Relaxed point defects in Ga4SnS7 (Pc)

Each is one defect in a periodic cell, named by the atoms that it adds and removes. Nearby atoms may have rearranged, and its site needn't be the most stable one. Unless it was free, the lattice is the bulk crystal's, which may come from another functional.

Sn in place of one Ga atom (Ga31S56Sn9, charge +1), relaxed in r2SCAN:
96
Lattice="0 12.8394 0 3.542 6.4197 -12.0006 -14.6209 0 -0.018" pbc="T T T"
Ga -3.754 6.808 -12.004
Ga -7.321 6.86 -11.963
Ga -0.125 6.898 -11.97
Ga -11.062 13.227 -11.996
Ga -3.742 13.24 -11.997
Ga -7.353 13.313 -11.975
Ga -0.061 13.311 -11.97
Ga -1.947 10.126 -11.899
Ga -9.241 10.17 -11.906
Ga -9.226 16.475 -11.894
Ga -1.952 16.526 -11.9
S -7.345 6.799 -9.67
S -3.773 6.818 -9.703
S -0.037 6.802 -9.669
S -1.731 10.129 -9.682
S -9.092 10.163 -9.69
S -7.327 13.233 -9.679
S -0.024 13.223 -9.671
S -11.063 13.254 -9.7
S -3.749 13.252 -9.699
S -9.107 16.569 -9.686
S -1.779 16.571 -9.687
S -11.102 6.877 -9.611
Sn -5.551 8.78 -9.585
Sn -5.538 15.202 -9.6
Sn 1.755 15.198 -9.601
Sn 1.638 8.836 -9.395
Ga -9.178 8.036 -9.068
Ga -1.928 7.991 -9.085
Ga -9.2 14.422 -9.089
Ga -1.894 14.429 -9.093
S -10.998 4.858 -6.855
S -3.69 4.855 -6.852
S -10.993 11.275 -6.864
S -3.702 11.27 -6.865
S -1.814 8.1 -6.758
S -5.574 8.153 -6.772
S -9.112 14.53 -6.757
S -1.805 14.534 -6.759
S -5.57 14.577 -6.773
S 1.741 14.581 -6.757
S -9.107 8.106 -6.747
S 1.733 8.164 -6.714
S -7.318 4.753 -6.534
S -0.01 4.755 -6.524
S -7.322 11.174 -6.53
S -0.011 11.192 -6.54
Ga -9.142 5.938 -5.97
Ga -1.845 5.944 -5.968
Ga -12.829 6.005 -5.993
Ga -5.521 6.024 -6
Ga -9.142 12.375 -5.979
Ga -1.869 12.382 -5.997
Ga -12.813 12.46 -6.017
Ga -5.526 12.451 -6.007
Ga -3.734 9.149 -5.904
Ga -11.01 9.164 -5.901
Ga -11.031 15.565 -5.908
Ga -3.731 15.569 -5.904
Sn -0.035 10.4 -3.817
S -10.835 2.702 -3.695
S -3.53 2.704 -3.692
S -12.837 6.011 -3.702
S -9.096 6.038 -3.678
S -5.526 6.02 -3.7
S -1.789 6.033 -3.676
S -10.854 9.105 -3.692
S -3.519 9.119 -3.693
S -12.865 12.384 -3.719
S -9.109 12.448 -3.683
S -5.521 12.437 -3.705
S -1.773 12.415 -3.707
Sn -7.32 4.062 -3.609
Sn -0.024 4.058 -3.626
Sn -7.318 10.481 -3.611
Ga -10.97 4.843 -3.101
Ga -3.671 4.845 -3.094
Ga -10.982 11.249 -3.111
Ga -3.666 11.26 -3.097
S -12.686 1.604 -0.897
S -5.483 1.578 -0.854
S -12.76 7.957 -0.858
S -10.858 4.738 -0.763
S -7.333 4.691 -0.754
S -3.574 4.738 -0.758
S -0.02 4.685 -0.758
S -5.45 7.985 -0.847
S -0.044 10.975 -0.778
S -10.893 11.141 -0.768
S -7.331 11.107 -0.77
S -3.576 11.17 -0.755
S -1.885 1.728 -0.62
S -9.085 1.665 -0.537
S -9.08 8.09 -0.536
S -1.774 8.078 -0.523
Sn -0.015 0.388 -0.022
